Relaxed surfaces of C3Ta4Nb2Hg2 (R-3m)

Miller indices refer to the conventional cell with roughly a = 3.1 Å, c = 58.9 Å. A slab's termination, or an adsorbate's site, needn't be the most stable one. Unless it was free, the lattice is the bulk crystal's, which may come from another functional.

A (0001) slab (3 C, 2 Hg, 2 Nb and 4 Ta atoms), relaxed in r2SCAN:
11
Lattice="3.1301 0 0 -1.565 2.7107 0 0 0 32.0141" pbc="T T F"
Hg 0 0 7.46
Nb 1.565 0.904 9.857
C 0 1.807 11.082
Ta 0 0 12.306
Ta 1.565 0.904 14.769
C 0 1.807 16.007
Ta 0 0 17.245
Ta 1.565 0.904 19.708
C 0 1.807 20.932
Nb 0 0 22.157
Hg 1.565 0.904 24.554

A (0 1 -1 11) slab (15 C, 10 Hg, 10 Nb and 20 Ta atoms), relaxed in r2SCAN:
55
Lattice="3.1301 0 0 1.565 22.031 0 0 0 25.4723" pbc="T T F"
Hg 3.129 3.546 7.227
C 1.565 21.516 7.601
Nb 1.565 0.949 7.659
Hg 1.567 6.43 7.695
C 3.13 15.959 7.843
Ta 1.565 17.436 7.892
C 1.566 10.393 7.985
Ta 3.131 11.861 8.008
Ta 3.13 20.102 8.073
Ta 1.566 14.505 8.224
Nb 3.132 8.929 8.293
Nb 1.564 21.919 9.895
Hg 1.565 2.514 10.106
Ta 3.13 16.241 10.16
C 3.129 20.367 10.187
Hg 3.133 5.092 10.26
Ta 1.567 10.569 10.281
C 1.565 14.709 10.357
Ta 1.564 18.857 10.448
C 3.132 9.064 10.463
Ta 3.13 13.177 10.569
Nb 1.566 7.564 10.71
Nb 3.129 20.647 12.329
Ta 1.566 14.995 12.514
Hg 3.128 1.143 12.614
Ta 3.132 9.31 12.636
C 1.564 19.135 12.606
C 3.13 13.47 12.736
Ta 3.128 17.63 12.836
Hg 1.567 3.767 12.858
C 1.566 7.805 12.866
Ta 1.565 11.946 12.958
Nb 3.131 6.294 13.144
Nb 1.564 19.377 14.762
Ta 3.13 13.764 14.904
Ta 1.566 8.084 15.025
C 3.129 17.876 15.01
C 1.565 12.232 15.116
Ta 1.563 16.371 15.191
Hg 3.127 21.849 15.212
C 3.131 6.574 15.286
Ta 3.13 10.699 15.312
Hg 3.13 2.396 15.367
Nb 1.566 5.021 15.577
Ta 1.565 12.436 17.248
Nb 3.129 18.012 17.18
Ta 3.13 6.838 17.399
Ta 3.129 15.08 17.464
C 1.564 16.548 17.488
Ta 1.565 9.504 17.581
C 3.13 10.982 17.63
Nb 3.13 3.961 17.813
Hg 1.563 20.511 17.777
C 1.565 5.425 17.871
Hg 1.566 1.364 18.245

A (01-18) slab (15 C, 10 Hg, 10 Nb and 20 Ta atoms), relaxed in r2SCAN with the first 21 atoms held:
55
Lattice="3.1301 0 0 0 20.9482 0 0 0 27.652" pbc="T T F"
Ta 0 9.364 11.699
Ta 1.565 11.988 11.701
C 1.565 7.911 12.128
Hg 0 1.172 12.538
Nb 0 6.439 12.549
Hg 1.565 3.875 12.569
Nb 1.565 19.556 12.558
C 0 18.083 12.98
Ta 0 14.007 13.406
Ta 1.565 16.631 13.409
C 1.565 12.53 13.826
Ta 1.565 8.428 14.244
Ta 0 11.052 14.246
C 0 6.976 14.672
Hg 1.565 0.237 15.083
Hg 0 2.939 15.114
Nb 1.565 5.504 15.094
Nb 0 18.62 15.103
C 1.565 17.148 15.524
Ta 1.565 13.072 15.951
Ta 0 15.696 15.953
Hg 0 2.834 7.186
Nb 1.565 0.36 7.7
C 0 19.867 7.781
Ta 1.565 18.519 8.404
Ta 0 15.865 8.512
C 1.565 14.395 8.646
Ta 0 12.997 9.203
Ta 1.565 10.362 9.298
C 0 8.904 9.472
Hg 0 5.006 9.613
Hg 1.565 2.285 9.988
Nb 1.565 7.491 9.974
Nb 0 20.563 10.012
C 1.565 19.038 10.467
Ta 1.565 14.955 10.909
Ta 0 17.567 10.886
C 0 13.467 11.3
C 0 11.592 16.352
Ta 1.565 10.104 16.743
Ta 0 7.492 16.766
C 1.565 6.022 17.185
Nb 0 4.496 17.64
Hg 1.565 1.826 17.665
Nb 1.565 17.568 17.678
Hg 0 20.054 18.039
C 0 16.155 18.18
Ta 0 12.062 18.449
Ta 1.565 14.698 18.354
C 1.565 10.665 19.006
Ta 0 9.195 19.14
Ta 1.565 6.541 19.248
C 0 5.193 19.871
Nb 1.565 3.751 19.952
Hg 0 1.277 20.466

A (01-15) slab (24 C, 16 Hg, 16 Nb and 32 Ta atoms), relaxed in r2SCAN with the first 30 atoms held:
88
Lattice="6.2601 0 0 1.565 20.1739 0 0 0 25.4675" pbc="T T F"
Ta 3.13 15.551 11.023
Ta 6.26 15.551 11.023
C 1.565 4.188 11.194
C 4.695 4.188 11.194
C 1.565 14.164 11.632
C 4.695 14.164 11.632
Ta 3.13 2.802 11.802
Ta 6.26 2.802 11.802
Ta 1.565 0.199 12.131
Ta 4.695 0.199 12.131
Nb 3.13 12.757 12.236
Nb 6.26 12.757 12.236
Hg 1.565 10.215 12.579
Hg 4.695 10.215 12.579
C 1.565 18.96 12.734
C 4.695 18.96 12.734
Hg 3.13 7.53 12.889
Hg 6.26 7.53 12.889
Nb 1.565 4.989 13.232
Nb 4.695 4.989 13.232
Ta 3.13 17.547 13.336
Ta 6.26 17.547 13.336
Ta 1.565 14.944 13.665
Ta 4.695 14.944 13.665
C 3.13 3.581 13.836
C 6.26 3.581 13.836
C 3.13 13.557 14.274
C 6.26 13.557 14.274
Ta 1.565 2.195 14.444
Ta 4.695 2.195 14.444
Hg 3.13 8.5 7.322
Hg 6.26 8.499 7.33
C 1.565 19.87 7.584
Ta 3.147 18.743 8.145
Ta 6.242 18.744 8.146
Nb 1.568 6.147 8.181
Nb 4.692 6.145 8.18
C 3.13 4.716 8.438
C 6.26 4.726 8.446
Ta 4.694 16.229 8.504
Ta 1.564 16.264 8.531
C 3.124 14.812 8.869
C 6.266 14.812 8.868
Ta 1.566 3.442 9.216
Ta 4.694 3.442 9.216
Ta 6.26 0.781 9.367
Hg 3.129 10.965 9.537
Hg 6.26 10.967 9.524
Ta 3.13 0.82 9.587
Nb 1.565 13.477 9.552
Nb 4.696 13.473 9.555
C 3.125 19.578 10.1
C 6.265 19.578 10.101
Hg 1.565 8.323 10.199
Hg 4.694 8.323 10.198
Nb 3.13 5.645 10.564
Nb 6.26 5.657 10.573
Ta 4.694 18.139 10.721
Ta 1.564 18.159 10.724
Ta 1.566 19.78 14.746
Ta 4.696 19.76 14.744
Nb 1.565 12.101 14.904
Nb 4.695 12.088 14.895
Hg 3.13 9.422 15.269
Hg 6.261 9.423 15.27
C 3.136 18.342 15.367
C 6.255 18.341 15.367
Nb 3.131 4.269 15.916
Nb 6.26 4.272 15.913
Hg 1.566 6.781 15.931
Hg 4.695 6.779 15.944
Ta 1.565 16.926 15.881
Ta 4.695 16.964 16.101
Ta 3.129 14.304 16.252
Ta 6.262 14.304 16.252
C 1.571 2.934 16.598
C 4.69 2.934 16.6
Ta 3.131 1.482 16.936
Ta 6.261 1.517 16.964
C 1.565 13.03 17.03
C 4.695 13.019 17.022
Nb 3.127 11.599 17.287
Nb 6.263 11.601 17.288
Ta 3.113 19.176 17.322
Ta 6.278 19.176 17.321
C 4.695 18.05 17.883
Hg 1.565 9.246 18.145
Hg 4.695 9.247 18.138

A (01-18) slab (15 C, 10 Hg, 10 Nb and 20 Ta atoms), relaxed in r2SCAN with the first 22 atoms held:
55
Lattice="3.1301 0 0 0 20.9482 0 0 0 27.2108" pbc="T T F"
C 0 13.465 11.282
Ta 0 9.364 11.699
Ta 1.565 11.988 11.701
C 1.565 7.911 12.128
Hg 0 1.172 12.538
Nb 0 6.439 12.549
Hg 1.565 3.875 12.569
Nb 1.565 19.556 12.558
C 0 18.083 12.98
Ta 0 14.007 13.406
Ta 1.565 16.631 13.409
C 1.565 12.53 13.826
Ta 1.565 8.428 14.244
Ta 0 11.052 14.246
C 0 6.976 14.672
Hg 1.565 0.237 15.083
Hg 0 2.939 15.114
Nb 1.565 5.504 15.094
Nb 0 18.62 15.103
C 1.565 17.148 15.524
Ta 1.565 13.072 15.951
Ta 0 15.696 15.953
Hg 0 2.912 6.928
Hg 1.565 5.716 6.975
Nb 0 8.177 7.636
Nb 1.565 0.422 7.661
C 0 19.912 7.763
Ta 1.565 18.559 8.381
Ta 0 15.887 8.505
C 1.565 14.419 8.646
Ta 1.565 10.375 9.22
Ta 0 13.008 9.191
C 0 8.942 9.601
Hg 1.565 2.299 9.908
Hg 0 4.909 9.866
Nb 1.565 7.439 9.948
Nb 0 20.573 9.997
C 1.565 19.055 10.451
Ta 1.565 14.958 10.906
Ta 0 17.583 10.875
C 0 11.594 16.351
Ta 1.565 10.11 16.737
Ta 0 7.476 16.771
C 1.565 5.984 17.237
Nb 1.565 17.581 17.67
Nb 0 4.548 17.805
Hg 0 20.142 17.846
Hg 1.565 1.934 17.992
C 0 16.176 18.188
Ta 1.565 14.713 18.348
Ta 0 12.07 18.445
C 1.565 10.68 19.005
Ta 0 9.211 19.143
Ta 1.565 6.576 19.304
C 0 5.289 19.63

A (12-32) slab (30 C, 20 Hg, 20 Nb and 40 Ta atoms), relaxed in r2SCAN:
110
Lattice="8.2814 0 0 -3.5492 19.6734 0 0 0 25.0554" pbc="T T F"
Hg 1.779 8.5 7.595
Hg 5.328 11.65 7.617
C 1.665 14.914 7.668
Ta 0.05 16.145 7.669
Ta 3.646 1.319 7.931
Nb 3.397 13.891 7.933
C 5.231 0.024 7.967
C 5.224 4.925 8.223
Nb 3.612 6.204 8.156
Ta 3.426 18.572 8.309
Hg -1.18 8.418 8.498
Ta 6.911 3.746 8.621
C -1.167 14.825 8.633
Ta 5.35 16.064 8.557
Hg 2.403 11.185 8.669
Ta 0.602 1.302 8.843
C 2.359 0.08 8.926
Nb 0.602 13.609 8.988
C 2.352 4.886 9.132
Nb 0.724 6.199 9.111
Ta 0.532 18.45 9.247
Ta 2.398 16.068 9.44
Ta 4.059 3.672 9.527
Hg 4.241 8.706 9.489
Ta 5.906 1.254 9.687
C 4.179 14.787 9.718
Hg -0.57 11.072 9.77
Nb 5.832 6.122 9.921
Nb -2.29 13.57 9.913
C 4.139 19.65 9.984
C -0.613 4.893 10.207
Ta -2.347 18.395 10.164
Ta 1.174 3.637 10.433
Ta -0.545 15.925 10.532
C 1.222 14.69 10.729
Ta 2.974 1.177 10.794
Hg 1.081 8.562 10.825
Nb 2.996 13.454 10.901
Nb 2.916 6.11 11.003
Hg 4.817 11.058 11.028
C 1.18 19.572 11.021
C 4.688 4.824 11.277
Ta 2.963 18.335 11.251
Ta 6.475 3.588 11.529
Ta 4.764 15.834 11.522
Ta -0.003 1.087 11.761
C -1.736 14.566 11.752
Hg 6.392 8.421 11.857
Nb -0.054 5.989 11.984
Nb 0.059 13.321 12.014
C -1.78 19.493 12.008
Hg 1.886 10.955 12.122
C 1.732 4.773 12.281
Ta -0.005 18.231 12.281
Ta 1.822 15.766 12.496
Ta 3.502 3.516 12.56
Ta 5.329 1.051 12.774
C 3.592 14.509 12.774
Hg 3.438 8.327 12.933
Nb 5.265 5.961 13.042
C 3.555 19.462 13.047
Nb 5.378 13.293 13.071
Hg -1.068 10.861 13.198
C 7.06 4.716 13.304
Ta -2.955 18.195 13.295
Ta 0.56 3.448 13.533
Ta -1.152 15.694 13.526
Ta 2.36 0.947 13.804
C 0.636 14.458 13.779
Hg 0.507 8.224 14.028
C 0.594 19.383 14.034
Nb 2.407 13.172 14.052
Nb 2.327 5.828 14.155
Hg 4.243 10.72 14.23
C 4.102 4.593 14.326
Ta 2.35 18.105 14.261
Ta 5.869 3.357 14.523
Ta 4.15 15.645 14.622
C -2.344 14.39 14.849
Ta 7.67 0.887 14.892
Nb -0.668 5.712 15.142
Nb -0.508 13.16 15.134
C -2.364 19.306 15.072
C 1.145 4.495 15.337
Hg 5.894 8.21 15.285
Ta -0.582 18.028 15.368
Ta 1.265 15.61 15.528
Ta 2.926 3.214 15.616
Hg 1.083 10.576 15.567
Ta 4.791 0.832 15.809
Nb 4.6 13.084 15.944
C 2.972 14.396 15.923
Nb 4.722 5.673 16.068
C 2.965 19.202 16.129
Ta 4.722 17.98 16.212
C 6.491 4.457 16.423
Hg 2.921 8.097 16.386
Ta -1.588 15.536 16.434
Ta -0.026 3.218 16.498
Hg -1.778 10.864 16.557
Ta 1.898 0.71 16.746
C 0.099 14.358 16.833
Nb 1.712 13.078 16.9
Nb 1.927 5.391 17.123
Ta 1.678 17.963 17.125
C 0.092 19.258 17.088
Ta 5.273 3.137 17.387
C 3.658 4.368 17.388
Hg -0.005 7.632 17.438
Hg 3.544 10.783 17.46
